Relaxed point defects in Sr3GeO (Pnma)

Each is one defect in a periodic cell, named by the atoms that it adds and removes. Nearby atoms may have rearranged, and its site needn't be the most stable one. Unless it was free, the lattice is the bulk crystal's, which may come from another functional.

O in place of one Ge atom (Ge11O13Sr36, charge +2), relaxed in r2SCAN:
60
Lattice="7.1484 0 -7.1358 0 10.108 -7.1358 7.1484 10.108 7.1358" pbc="T T T"
Sr 5.541 9.819 -12.317
Ge 7.295 7.612 -10.718
Ge 7.106 12.63 -10.596
O 10.673 15.131 -10.647
Sr 8.607 10.172 -9.194
Sr 5.096 10.334 -8.705
Sr 6.93 7.545 -7.508
O 7.131 5.049 -7.15
Ge 3.701 7.587 -7.128
O 7.122 10.124 -7.113
Ge 10.861 17.551 -7.08
Sr 7.252 2.523 -6.759
Sr 6.92 12.638 -6.843
Sr 2.019 5.391 -5.586
Sr 9.133 5.431 -5.614
Sr 1.946 9.735 -5.597
Sr 8.968 15.61 -5.465
Sr 8.972 9.639 -5.433
Sr 5.528 5.281 -5.171
Sr 12.771 15.565 -5.13
Sr 5.514 9.876 -5.044
Sr 5.534 15.427 -5.048
Sr 10.992 12.639 -4.522
Sr 3.439 12.646 -4.107
Sr 3.61 2.524 -3.868
O 10.726 10.167 -3.661
O 10.72 15.066 -3.691
O 3.57 5.091 -3.55
Ge 7.284 7.551 -3.644
Ge 6.918 12.638 -3.633
Ge 7.324 17.68 -3.639
O 10.716 20.186 -3.571
O 3.524 10.182 -3.502
Sr 10.669 17.648 -3.171
Sr 3.601 7.632 -3.147
Sr 10.749 7.564 -3.089
Sr 8.588 4.984 -2.089
Sr 1.53 4.837 -2.031
Sr 8.747 10.552 -2.032
Sr 8.742 14.721 -2.014
Sr 5.094 4.842 -1.551
Sr 12.293 10.518 -1.623
Sr 12.266 14.736 -1.628
Sr 5.087 10.722 -1.356
Sr 5.084 14.573 -1.362
Sr 7.02 7.672 -0.454
Sr 7.045 17.648 -0.5
Ge 3.431 2.55 -0.096
O 7.121 5.06 -0.005
Ge 3.712 7.723 0.044
O 7.157 10.134 -0.011
O 7.154 15.144 -0.011
Ge 10.622 12.611 0.093
O 4.8 12.638 0.273
Sr 7.266 12.64 0.57
Sr 9.191 9.788 1.524
Sr 5.614 9.714 2.028
Ge 6.999 12.631 3.687
Sr 8.7 10.348 5.116
O 7.131 10.092 7.108

O in place of one Ge atom (Ge11O13Sr36, charge +1, atomic moments summing to 0.2 μB), loosely relaxed in r2SCAN:
60
Lattice="7.1484 0 -7.1358 0 10.108 -7.1358 7.1484 10.108 7.1358" pbc="T T T"
Sr 5.544 9.841 -12.321
Ge 7.289 7.609 -10.714
O 10.654 15.127 -10.658
Sr 8.595 10.247 -9.19
Sr 5.093 10.365 -8.696
Sr 6.927 7.559 -7.509
O 7.121 5.061 -7.16
Ge 3.7 7.596 -7.14
O 7.092 10.113 -7.111
Ge 10.886 17.566 -7.082
Sr 7.217 2.532 -6.775
Sr 6.998 12.634 -6.809
Sr 2.036 5.426 -5.588
Sr 9.117 5.426 -5.606
Sr 1.938 9.731 -5.595
Sr 8.983 9.638 -5.464
Sr 8.98 15.621 -5.502
Sr 5.532 5.28 -5.162
Sr 12.794 15.539 -5.127
Sr 5.511 9.872 -5.034
Sr 5.532 15.421 -5.039
Sr 11 12.636 -4.571
Sr 3.445 12.642 -4.101
Sr 3.604 2.53 -3.881
Ge 7.294 7.547 -3.651
O 10.719 10.161 -3.674
O 10.721 15.073 -3.708
Ge 6.88 12.627 -3.597
Ge 7.329 17.682 -3.646
O 10.715 20.186 -3.577
Ge 7.025 2.518 -3.524
O 3.565 5.101 -3.55
O 3.501 10.174 -3.517
Sr 10.665 17.653 -3.18
Sr 10.707 7.543 -3.102
Sr 3.584 7.648 -3.125
Sr 8.573 4.9 -2.089
Sr 1.532 4.821 -2.03
Sr 8.728 10.549 -2.046
Sr 8.726 14.736 -2.037
Sr 12.285 10.531 -1.64
Sr 12.255 14.716 -1.634
Sr 5.087 4.807 -1.544
Sr 5.066 10.784 -1.3
Sr 5.075 14.53 -1.317
Sr 7.009 7.659 -0.47
Sr 7.041 17.651 -0.507
Ge 3.407 2.544 -0.081
O 7.096 5.065 -0.006
O 7.169 10.12 -0.004
O 7.183 15.16 -0.002
Ge 3.724 7.694 0.053
Ge 10.629 12.606 0.077
O 4.968 12.655 0.35
Sr 7.346 12.642 0.61
Sr 9.192 9.758 1.523
Sr 5.627 9.718 2.033
Ge 7.006 12.633 3.714
Sr 8.708 10.351 5.116
O 7.129 10.094 7.098

O in place of one Sr atom (Ge12O13Sr35, charge -2), loosely relaxed in r2SCAN:
60
Lattice="7.1484 0 -7.1358 0 10.108 -7.1358 7.1484 10.108 7.1358" pbc="T T T"
Sr 5.598 10.186 -12.33
Ge 7.159 7.591 -10.752
Sr 8.717 10.348 -9.071
Sr 8.831 14.881 -9.049
Sr 5.09 10.609 -8.632
Sr 6.912 7.613 -7.567
O 7.085 5.257 -7.209
Ge 3.623 7.443 -7.109
O 7.069 10.157 -7.099
Ge 10.605 12.61 -7.149
Sr 7.283 12.678 -6.756
O 3.477 11.13 -6.641
Sr 8.89 5.293 -5.503
Sr 1.842 5.375 -5.493
Sr 1.856 9.681 -5.497
Sr 5.476 5.044 -5.357
Sr 8.973 9.729 -5.45
Sr 9.026 15.578 -5.446
Sr 5.36 9.842 -5.258
Sr 12.581 15.486 -5.236
Sr 3.403 12.558 -4.141
Sr 3.412 2.566 -3.96
Sr 10.665 12.63 -3.984
Ge 7.157 17.631 -3.651
O 3.523 5.032 -3.594
O 10.678 5.014 -3.595
Ge 7.138 7.532 -3.591
O 10.68 10.108 -3.563
Ge 7.014 12.586 -3.557
O 10.7 15.151 -3.567
Ge 7.084 2.542 -3.489
O 3.511 10.06 -3.539
O 3.504 0.109 -3.426
Sr 3.578 7.519 -3.212
Sr 10.701 7.574 -3.183
Sr 10.724 17.785 -3.106
Sr 1.546 4.792 -1.872
Sr 8.807 10.363 -1.856
Sr 8.81 14.92 -1.892
Sr 5.355 4.792 -1.815
Sr 5.164 10.401 -1.652
Sr 5.214 14.751 -1.73
Sr 12.4 10.569 -1.561
Sr 12.385 14.686 -1.616
Sr 1.661 0.648 -1.544
Sr 6.967 17.698 -0.463
Sr 7.072 7.598 -0.364
Ge 3.666 2.923 -0.105
O 7.178 5.085 -0.002
Ge 3.618 7.553 0.036
Ge 10.731 7.638 0.024
O 7.094 10.097 0.023
Ge 10.44 12.625 -0.006
O 7.067 15.151 -0.032
O 7.106 20.068 -0.009
Sr 7.121 12.627 0.357
Sr 5.404 5.294 1.839
Sr 8.996 9.825 1.799
Sr 5.458 9.828 1.954
Ge 7.036 12.628 3.524

Ge in place of one O atom (Ge13O11Sr36, charge -2), loosely relaxed in r2SCAN:
60
Lattice="7.1484 0 -7.1358 0 10.108 -7.1358 7.1484 10.108 7.1358" pbc="T T T"
Sr 5.67 9.534 -11.944
Ge 7.42 7.399 -10.57
Ge 6.945 12.679 -10.414
Sr 8.685 10.393 -9.178
Sr 5.049 10.439 -8.591
Sr 7.114 7.581 -7.497
Ge 10.525 12.6 -7.201
Ge 10.752 17.573 -7.224
O 7.221 5.09 -7.074
Ge 3.935 7.425 -7.085
O 7.138 10.12 -7.132
Sr 7.186 12.643 -6.801
Sr 7.41 2.681 -6.353
Sr 1.942 5.361 -5.589
Sr 9.221 5.444 -5.567
Sr 2.29 9.553 -5.62
Sr 9.182 9.847 -5.635
Sr 9.111 15.456 -5.561
Sr 5.569 15.404 -5.156
Sr 5.573 5.448 -5.122
Sr 5.66 9.808 -5.06
Sr 12.717 15.527 -5.147
Sr 3.791 2.535 -4.097
Sr 10.798 12.684 -4.06
Sr 3.622 12.609 -3.911
O 3.59 5.031 -3.568
Ge 7.348 7.592 -3.572
O 10.666 10.145 -3.648
Ge 6.957 12.619 -3.567
O 10.707 15.181 -3.578
O 10.723 20.213 -3.569
O 3.633 10.072 -3.496
Sr 10.68 7.613 -3.223
Sr 3.503 7.53 -3.091
Sr 10.509 17.674 -3.039
Sr 8.642 10.401 -2.081
Sr 1.585 4.682 -1.991
Sr 8.734 4.806 -1.978
Sr 8.728 14.777 -2.017
Sr 5.184 4.755 -1.584
Sr 5.08 14.771 -1.575
Sr 12.356 14.857 -1.556
Sr 5.115 10.374 -1.507
Sr 12.011 10.66 -1.523
Sr 6.902 17.535 -0.783
Sr 7.124 7.575 -0.34
Ge 10.364 12.789 -0.056
O 7.076 15.124 -0.068
Ge 0.003 0.002 -0.002
O 7.147 5.055 -0.004
O 7.159 10.097 -0.011
Ge 3.554 2.642 0.085
Ge 3.779 7.613 0.06
Sr 7.176 12.634 0.357
Sr 9.248 9.779 1.448
Sr 5.616 9.826 2.037
Ge 7.353 7.54 3.274
Ge 6.879 12.816 3.429
O 3.575 5.058 3.567
Sr 8.627 10.683 4.8

Ge in place of one O atom (Ge13O11Sr36, charge -1, atomic moments summing to 0.5 μB), relaxed in r2SCAN:
60
Lattice="7.1484 0 -7.1358 0 10.108 -7.1358 7.1484 10.108 7.1358" pbc="T T T"
Sr 5.658 9.567 -11.913
Ge 7.423 7.41 -10.582
Ge 6.936 12.668 -10.418
Sr 8.682 10.382 -9.157
Sr 5.04 10.42 -8.569
Sr 7.099 7.586 -7.512
Ge 10.516 12.604 -7.228
Ge 10.881 17.64 -7.177
O 7.196 5.106 -7.067
Ge 3.901 7.429 -7.095
O 7.132 10.118 -7.117
Sr 7.222 12.638 -6.781
Sr 7.303 2.72 -6.367
Sr 1.957 5.332 -5.575
Sr 9.206 5.46 -5.562
Sr 2.271 9.508 -5.554
Sr 9.178 9.826 -5.622
Sr 9.143 15.495 -5.596
Sr 12.727 15.531 -5.155
Sr 5.564 5.475 -5.109
Sr 5.582 15.401 -5.14
Sr 5.664 9.816 -5.042
Sr 3.778 2.544 -4.074
Sr 10.788 12.695 -4.108
Sr 3.594 12.604 -3.956
O 3.575 0 -3.571
Ge 7.359 7.598 -3.57
O 10.676 10.15 -3.647
Ge 6.944 12.617 -3.57
O 10.704 15.183 -3.6
O 3.594 5.034 -3.543
O 3.624 10.067 -3.494
Sr 10.706 7.614 -3.184
Sr 10.525 17.672 -3.065
Sr 3.514 7.522 -3.034
Sr 8.637 10.395 -2.097
Sr 1.574 4.681 -1.985
Sr 8.718 4.812 -1.998
Sr 8.74 14.741 -2.029
Sr 12.03 10.707 -1.588
Sr 5.093 14.756 -1.579
Sr 12.34 14.881 -1.568
Sr 5.157 4.719 -1.549
Sr 5.121 10.387 -1.52
Sr 7 17.496 -0.772
Sr 7.08 7.58 -0.362
O 7.102 15.11 -0.075
Ge 0.002 0.001 -0.002
Ge 3.42 2.575 0.037
O 7.149 5.055 -0.003
O 7.166 10.099 -0.024
Ge 10.399 12.784 -0.046
Ge 3.787 7.609 0.088
Sr 7.201 12.63 0.373
Sr 9.258 9.797 1.425
Sr 5.617 9.834 2.016
Ge 7.365 7.547 3.276
Ge 6.877 12.805 3.441
O 3.575 5.055 3.566
Sr 8.64 10.65 4.771

Ge in place of one Sr atom (Ge13O12Sr35, charge -2), relaxed in r2SCAN:
60
Lattice="7.1484 0 -7.1358 0 10.108 -7.1358 7.1484 10.108 7.1358" pbc="T T T"
Sr 5.552 9.714 -12.324
Ge 7.264 7.646 -10.751
O 10.728 15.158 -10.686
Sr 8.74 10.429 -9.174
Sr 8.728 14.829 -9.159
Sr 5.141 10.286 -8.696
Sr 7.261 7.55 -7.606
Ge 10.559 12.619 -7.273
O 7.156 5.2 -7.155
O 7.183 10.101 -7.177
O 7.181 15.16 -7.166
Ge 3.91 12.669 -7.138
Ge 10.789 17.732 -7.086
Ge 3.667 7.587 -7.03
Sr 7.142 12.632 -6.724
Ge 6.97 2.393 -6.457
Sr 9.083 4.87 -5.614
Sr 9.117 9.847 -5.582
Sr 1.984 10.269 -5.605
Sr 9.134 15.417 -5.535
Sr 5.595 5.456 -5.242
Sr 5.546 9.766 -5.182
Sr 12.722 15.508 -5.056
Sr 4.022 2.528 -4.169
Sr 10.754 12.624 -4.003
Ge 7.305 2.502 -3.906
Sr 3.923 12.63 -3.748
O 3.595 0.078 -3.56
O 3.599 4.968 -3.625
O 3.592 10.098 -3.565
O 10.691 10.111 -3.582
Ge 7.073 12.612 -3.598
Ge 7.269 17.62 -3.586
Ge 7.235 7.566 -3.524
O 10.719 15.139 -3.549
Sr 3.294 7.534 -3.366
Sr 10.538 7.589 -3.245
Sr 10.577 17.685 -3.11
Sr 8.725 10.423 -1.96
Sr 8.72 14.812 -1.968
Sr 1.569 0.671 -1.84
Sr 1.578 4.42 -1.848
Sr 5.138 4.957 -1.611
Sr 5.111 10.072 -1.545
Sr 5.131 15.153 -1.538
Sr 12.31 10.596 -1.402
Sr 12.354 14.576 -1.411
Sr 7.259 7.571 -0.304
Sr 7.312 17.736 -0.348
Ge 10.111 12.621 -0.135
Ge 3.656 7.524 0.016
O 7.061 10.051 0.024
O 7.066 15.205 0.009
O 7.142 20.145 0.034
Sr 6.883 12.612 0.217
Sr 9.039 15.193 1.61
Sr 9.045 10.019 1.67
Sr 5.503 5.348 1.928
Sr 5.571 9.776 2.092
Ge 6.938 12.634 3.404

Ge in place of one Sr atom (Ge13O12Sr35, charge -1, atomic moments summing to 0.4 μB), loosely relaxed in r2SCAN:
60
Lattice="7.1484 0 -7.1358 0 10.108 -7.1358 7.1484 10.108 7.1358" pbc="T T T"
Sr 5.517 9.714 -12.332
Ge 7.251 7.644 -10.75
Sr 8.748 10.448 -9.149
Sr 8.747 14.82 -9.137
Sr 5.142 10.261 -8.691
Sr 7.254 7.571 -7.601
Ge 10.558 12.619 -7.261
O 7.171 10.123 -7.163
Ge 3.812 12.656 -7.178
O 7.171 15.155 -7.161
O 7.148 5.217 -7.149
Ge 10.792 17.715 -7.096
O 14.275 20.133 -7.103
Ge 3.66 7.592 -7.037
Sr 7.101 12.638 -6.695
Ge 6.955 2.399 -6.434
Sr 9.073 5 -5.589
Sr 9.11 9.85 -5.565
Sr 1.957 10.162 -5.59
Sr 1.901 5.139 -5.507
Sr 9.125 15.411 -5.526
Sr 5.553 5.441 -5.249
Sr 5.545 9.73 -5.167
Sr 12.718 15.518 -5.096
Sr 3.913 2.527 -4.057
Sr 10.794 12.623 -4.016
Ge 7.225 2.505 -3.905
Sr 3.87 12.629 -3.835
O 3.573 4.986 -3.588
O 3.574 10.099 -3.574
O 10.71 10.112 -3.579
Ge 7.058 12.613 -3.56
O 10.733 15.134 -3.552
O 3.575 15.153 -3.566
Ge 7.272 17.64 -3.582
O 3.576 0.054 -3.537
Ge 7.253 7.546 -3.542
Sr 3.3 7.536 -3.314
Sr 10.556 7.586 -3.224
Sr 10.575 17.681 -3.123
Sr 8.753 10.43 -1.963
Sr 8.747 14.811 -1.968
Sr 1.559 0.613 -1.86
Sr 1.573 4.447 -1.841
Sr 5.139 4.986 -1.603
Sr 5.138 10.138 -1.576
Sr 5.157 15.085 -1.572
Sr 12.343 10.548 -1.48
Sr 12.392 14.636 -1.484
Sr 7.287 17.706 -0.361
Sr 7.266 7.574 -0.327
Ge 10.297 12.623 -0.073
Ge 3.661 7.556 0.02
O 7.099 10.061 0.005
O 7.101 15.171 -0.003
Sr 6.944 12.605 0.228
Sr 9.059 9.975 1.673
Sr 5.505 5.392 1.926
Sr 5.568 9.76 2.051
Ge 6.982 12.634 3.389

Sr in place of one O atom (Ge12O11Sr37, charge +2, atomic moments summing to 0.8 μB), relaxed in r2SCAN:
60
Lattice="7.1484 0 -7.1358 0 10.108 -7.1358 7.1484 10.108 7.1358" pbc="T T T"
Sr 5.593 9.699 -11.77
Ge 7.506 7.535 -10.753
Sr 8.668 10.412 -9.153
Sr 4.963 10.429 -8.463
Sr 7.037 7.614 -7.629
Ge 10.478 12.633 -7.267
O 7.136 5.185 -7.079
Ge 3.836 7.457 -7.148
Sr 0.002 10.106 -7.129
O 7.114 10.117 -7.124
Ge 11.291 17.842 -7.089
Sr 7.313 12.643 -6.742
Sr 7.111 2.915 -6.337
Sr 9.23 15.597 -5.697
Sr 2.036 5.351 -5.574
Sr 9.186 5.541 -5.563
Sr 9.181 9.749 -5.645
Sr 2.402 9.509 -5.407
Sr 12.777 15.559 -5.151
Sr 5.541 5.596 -5.057
Sr 5.654 15.437 -5.076
Sr 5.747 9.822 -4.993
Sr 10.723 12.697 -4.215
Sr 3.756 2.582 -4.033
Sr 3.558 12.631 -4.029
Ge 7.436 17.689 -3.852
O 10.632 10.151 -3.662
O 10.715 15.171 -3.655
Ge 6.899 12.615 -3.597
O 3.585 5.049 -3.489
Ge 7.396 7.6 -3.542
O 3.669 10.065 -3.482
Ge 6.861 2.525 -3.292
Sr 10.735 7.586 -3.11
Sr 10.534 17.637 -3.108
Sr 3.578 7.522 -2.922
Sr 8.646 4.778 -2.07
Sr 8.555 10.391 -2.15
Sr 8.759 14.623 -2.088
Sr 1.522 4.658 -1.996
Sr 11.9 10.705 -1.734
Sr 5.106 14.68 -1.58
Sr 12.259 14.865 -1.57
Sr 5.114 10.461 -1.496
Sr 5.064 4.619 -1.444
Sr 7.182 17.304 -0.81
Sr 6.982 7.577 -0.399
Ge 3.004 2.376 -0.051
O 7.161 15.033 -0.069
O 7.149 5.055 -0.006
O 7.184 10.103 -0.021
Ge 10.462 12.76 0.005
Ge 3.818 7.583 0.127
Sr 7.262 12.605 0.491
Sr 9.33 9.788 1.324
Sr 5.634 9.803 2.01
O 3.574 5.055 3.562
O 10.72 10.109 3.565
Ge 6.792 12.685 3.608
Sr 8.699 10.519 4.633

Sr in place of one O atom (Ge12O11Sr37, charge +4), loosely relaxed in r2SCAN:
60
Lattice="7.1484 0 -7.1358 0 10.108 -7.1358 7.1484 10.108 7.1358" pbc="T T T"
Sr 5.548 9.572 -11.763
Ge 7.561 7.517 -10.817
Ge 7.058 12.477 -10.756
Sr 8.717 10.421 -9.085
Sr 4.95 10.399 -8.446
Sr 7.021 7.65 -7.694
O 7.084 5.269 -7.154
Ge 10.464 12.665 -7.25
Ge 3.654 7.563 -7.149
O 7.098 10.121 -7.123
Ge 11.296 17.815 -7.032
Sr 7.041 2.993 -6.663
Sr 7.302 12.638 -6.7
Sr 9.241 15.583 -5.731
Sr 9.161 5.517 -5.573
Sr 9.173 9.682 -5.646
Sr 2.101 5.275 -5.503
Sr 2.361 9.66 -5.285
Sr 5.562 5.623 -5.108
Sr 12.732 15.476 -5.089
Sr 5.754 9.824 -4.981
Sr 5.671 15.519 -5.034
Sr 10.661 12.683 -4.199
Sr 3.932 2.562 -4.032
Sr 3.567 12.677 -4.042
O 10.588 10.144 -3.689
Ge 6.92 12.638 -3.59
O 10.631 15.195 -3.635
O 3.664 5.025 -3.505
Ge 7.375 7.577 -3.55
O 3.71 10.08 -3.449
Sr 10.716 7.547 -3.099
Sr 10.368 17.656 -3.11
Sr 3.644 7.539 -2.949
Sr 8.54 10.375 -2.161
Sr 1.56 4.732 -2.056
Sr 8.626 4.699 -2.114
Sr 8.737 14.601 -2.027
Sr 11.937 10.555 -1.85
Sr 5.128 14.695 -1.555
Sr 12.198 14.943 -1.64
Sr 5.125 10.534 -1.49
Sr 5.061 4.63 -1.416
Sr 7.251 17.226 -0.477
Sr 7 7.583 -0.447
Ge 2.998 2.398 -0.114
Sr 0.011 0.004 -0.009
O 7.15 5.056 -0.005
O 7.199 10.098 -0.016
Ge 10.637 12.653 0.001
O 7.212 14.949 0.015
Ge 3.834 7.547 0.111
Sr 7.271 12.569 0.556
Sr 9.352 9.814 1.298
Sr 5.577 9.799 1.943
O 3.578 5.057 3.567
Ge 7.238 7.74 3.612
O 10.722 10.11 3.559
Ge 6.732 12.694 3.676
Sr 8.751 10.647 4.613

Sr in place of one O atom (Ge12O11Sr37, charge -2), loosely relaxed in r2SCAN:
60
Lattice="7.1484 0 -7.1358 0 10.108 -7.1358 7.1484 10.108 7.1358" pbc="T T T"
Sr 5.743 9.531 -11.7
Ge 7.461 7.347 -10.418
Ge 6.794 12.691 -10.266
Sr 8.576 10.356 -9.184
Sr 4.863 10.389 -8.446
Sr 7.025 7.581 -7.419
Ge 10.44 12.599 -7.34
Ge 11.225 17.806 -7.173
Ge 3.886 7.332 -7.096
O 7.088 10.115 -7.064
O 7.16 5.111 -6.974
Sr 7.263 12.627 -6.772
Sr 7.106 2.822 -6.15
Sr 9.262 15.584 -5.732
Sr 1.942 5.306 -5.57
Sr 9.217 5.499 -5.555
Sr 9.209 9.829 -5.645
Sr 2.343 9.35 -5.492
Sr 12.816 15.674 -5.216
Sr 5.644 15.401 -5.089
Sr 5.506 5.533 -4.988
Sr 5.682 9.815 -4.969
Sr 10.867 12.745 -4.273
Sr 3.771 2.53 -4.076
Sr 3.507 12.565 -3.999
O 10.698 10.211 -3.675
O 10.741 15.197 -3.712
Ge 7.422 7.617 -3.568
Ge 6.875 12.602 -3.575
O 3.599 10.005 -3.465
O 3.557 5.019 -3.429
Sr 10.787 7.649 -3.148
Sr 10.526 17.686 -3.07
Sr 3.428 7.471 -2.867
Sr 8.616 10.401 -2.172
Sr 8.791 14.688 -2.152
Sr 8.65 4.821 -2.055
Sr 1.478 4.538 -1.927
Sr 11.96 10.867 -1.651
Sr 5.079 14.724 -1.583
Sr 12.354 14.908 -1.568
Sr 5.088 10.385 -1.497
Sr 5.035 4.634 -1.408
Sr 7.19 17.399 -0.983
Sr 7.033 7.587 -0.373
O 7.138 15.107 -0.166
O 7.209 10.1 -0.077
Sr 0.008 0.008 -0.004
Ge 3.066 2.406 0.029
O 7.149 5.054 -0.002
Ge 10.407 12.882 -0.05
Ge 3.857 7.621 0.197
Sr 7.271 12.635 0.276
Sr 9.435 9.829 1.301
Sr 5.721 9.861 2.043
Ge 7.501 7.526 3.128
Ge 6.834 12.869 3.273
O 3.574 5.053 3.565
O 10.724 10.108 3.563
Sr 8.556 10.687 4.551

Sr in place of one O atom (Ge12O11Sr37, charge +3, atomic moments summing to 0.2 μB), relaxed in r2SCAN:
60
Lattice="7.1484 0 -7.1358 0 10.108 -7.1358 7.1484 10.108 7.1358" pbc="T T T"
Sr 5.415 9.711 -12.142
Ge 7.218 7.592 -10.616
Ge 7.075 12.566 -10.649
O 10.668 15.153 -10.628
Sr 8.706 14.873 -9.051
Sr 5.474 10.443 -8.81
Sr 8.948 10.408 -8.798
Sr 2.257 10.338 -8.333
Sr 7.055 7.585 -7.472
O 7.134 10.121 -7.063
Ge 10.615 12.589 -7.098
O 7.135 15.173 -7.069
Ge 11.131 17.438 -7.13
O 7.104 5.096 -7.036
Ge 3.613 7.673 -6.99
Sr 7.09 2.659 -6.719
Sr 7.211 12.654 -6.623
Sr 1.991 5.357 -5.472
Sr 9.108 5.361 -5.47
Sr 9.117 15.499 -5.511
Sr 8.935 9.715 -5.408
Sr 5.382 9.873 -5.21
Sr 5.572 5.44 -5.053
Sr 5.497 15.368 -5.087
Sr 1.793 9.748 -5.021
Sr 12.704 15.474 -5.048
Sr 10.748 12.675 -3.971
Sr 3.708 2.572 -3.916
Sr 3.512 12.652 -3.89
O 10.632 10.114 -3.56
Ge 7.159 17.671 -3.582
O 3.582 5.051 -3.506
Ge 7.205 7.646 -3.49
Ge 6.938 12.661 -3.506
O 10.638 15.189 -3.497
O 3.571 10.106 -3.427
Sr 10.651 7.541 -3.082
Sr 10.522 17.664 -3.087
Sr 3.6 7.561 -3.044
Sr 8.607 10.486 -2.157
Sr 1.588 4.813 -1.896
Sr 8.688 14.761 -1.943
Sr 12.294 10.44 -1.752
Sr 5.271 10.466 -1.656
Sr 5.166 4.721 -1.518
Sr 5.142 14.786 -1.527
Sr 12.206 14.973 -1.485
Sr 7.133 17.542 -0.42
Sr 6.935 7.543 -0.318
Ge 10.56 12.538 0.044
Ge 3.563 2.6 0.115
Ge 3.598 7.565 0.08
O 7.209 10.104 0.143
O 7.185 15.11 0.069
Sr 7.163 12.649 0.503
Sr 9.538 9.605 0.764
Sr 5.169 9.739 1.735
Sr 8.12 10.388 3.108
O 10.552 10.123 3.652
Ge 6.801 12.871 3.857

Sr in place of one O atom (Ge12O11Sr37, charge +1, atomic moments summing to 1.2 μB), relaxed in r2SCAN:
60
Lattice="7.1484 0 -7.1358 0 10.108 -7.1358 7.1484 10.108 7.1358" pbc="T T T"
Sr 7.132 10.073 -14.232
Sr 5.626 9.593 -11.729
Ge 7.472 7.443 -10.585
Ge 6.868 12.625 -10.425
Sr 8.639 10.384 -9.141
Sr 4.939 10.407 -8.451
Sr 7.036 7.603 -7.529
Ge 10.468 12.63 -7.303
Ge 3.829 7.428 -7.112
O 7.102 10.121 -7.092
Ge 11.266 17.841 -7.109
O 7.137 5.156 -7.042
Sr 7.301 12.635 -6.734
Sr 7.091 2.87 -6.358
Sr 9.237 15.613 -5.706
Sr 1.994 5.305 -5.553
Sr 9.19 5.502 -5.552
Sr 9.192 9.78 -5.635
Sr 2.343 9.446 -5.406
Sr 12.786 15.587 -5.171
Sr 5.647 15.429 -5.088
Sr 5.527 5.562 -5.041
Sr 5.71 9.822 -4.984
Sr 10.794 12.722 -4.247
Sr 3.775 2.556 -4.054
Sr 3.536 12.606 -4.012
O 10.675 10.178 -3.674
O 10.713 15.193 -3.678
O 3.56 0.005 -3.555
Ge 7.406 7.603 -3.559
Ge 6.889 12.607 -3.581
O 3.578 15.161 -3.57
O 3.588 5.028 -3.47
O 3.633 10.038 -3.471
Sr 10.76 7.608 -3.126
Sr 10.499 17.664 -3.081
Sr 3.518 7.497 -2.902
Sr 8.597 10.392 -2.159
Sr 8.651 4.782 -2.067
Sr 8.775 14.64 -2.111
Sr 1.517 4.648 -1.982
Sr 11.964 10.776 -1.73
Sr 5.105 14.703 -1.587
Sr 12.303 14.92 -1.596
Sr 5.108 10.437 -1.505
Sr 5.062 4.605 -1.44
Sr 7.202 17.337 -0.825
Sr 6.996 7.579 -0.4
O 7.198 10.096 -0.052
O 7.164 15.061 -0.114
Ge 3.039 2.391 -0.025
O 7.151 5.05 -0.009
Ge 10.474 12.795 -0.026
Ge 3.824 7.582 0.156
Sr 7.261 12.618 0.38
Sr 9.345 9.812 1.329
Sr 5.661 9.833 1.996
Ge 7.425 7.585 3.258
Ge 6.837 12.796 3.429
Sr 8.64 10.636 4.636

Sr in place of one O atom (Ge12O11Sr37, charge -1, atomic moments summing to 0.5 μB), loosely relaxed in r2SCAN:
60
Lattice="7.1484 0 -7.1358 0 10.108 -7.1358 7.1484 10.108 7.1358" pbc="T T T"
Sr 5.687 9.607 -11.76
O 3.578 10.104 -10.705
Ge 7.428 7.415 -10.518
Sr 8.598 10.381 -9.205
Sr 4.926 10.399 -8.475
Sr 7.041 7.597 -7.463
Ge 10.458 12.607 -7.299
Ge 11.245 17.821 -7.154
Sr 7.15 0.031 -7.116
Ge 3.87 7.373 -7.115
O 7.106 10.121 -7.093
O 7.158 5.127 -6.993
Sr 7.278 12.631 -6.778
Sr 7.135 2.835 -6.175
Sr 9.257 15.569 -5.716
Sr 1.966 5.317 -5.586
Sr 9.214 5.505 -5.557
Sr 9.207 9.819 -5.65
Sr 2.352 9.398 -5.49
Sr 12.799 15.596 -5.201
Sr 5.646 15.418 -5.082
Sr 5.518 5.543 -5.002
Sr 5.698 9.827 -4.988
Sr 10.835 12.725 -4.234
Sr 3.75 2.551 -4.058
Sr 3.511 12.571 -3.994
Ge 7.495 17.639 -3.95
O 10.676 10.195 -3.66
O 10.74 15.18 -3.685
Ge 6.881 12.612 -3.596
O 3.553 5.034 -3.455
Ge 7.413 7.608 -3.55
O 3.618 10.015 -3.481
Ge 6.803 2.59 -3.194
Sr 10.778 7.639 -3.159
Sr 10.553 17.662 -3.086
Sr 3.454 7.488 -2.901
Sr 8.595 10.4 -2.157
Sr 8.649 4.8 -2.053
Sr 8.77 14.677 -2.141
Sr 1.494 4.614 -1.937
Sr 11.95 10.797 -1.652
Sr 5.086 14.718 -1.59
Sr 12.333 14.9 -1.553
Sr 5.091 10.399 -1.497
Sr 5.036 4.643 -1.425
Sr 7.158 17.402 -0.955
Sr 7.021 7.58 -0.364
O 7.193 10.093 -0.052
O 7.14 15.097 -0.146
Ge 3.041 2.382 -0.003
O 7.145 5.051 -0.001
Ge 10.439 12.848 -0.03
Ge 3.842 7.608 0.157
Sr 7.261 12.62 0.312
Sr 9.384 9.817 1.331
Sr 5.697 9.837 2.058
Ge 6.867 12.798 3.368
O 3.572 5.051 3.563
Sr 8.619 10.611 4.626
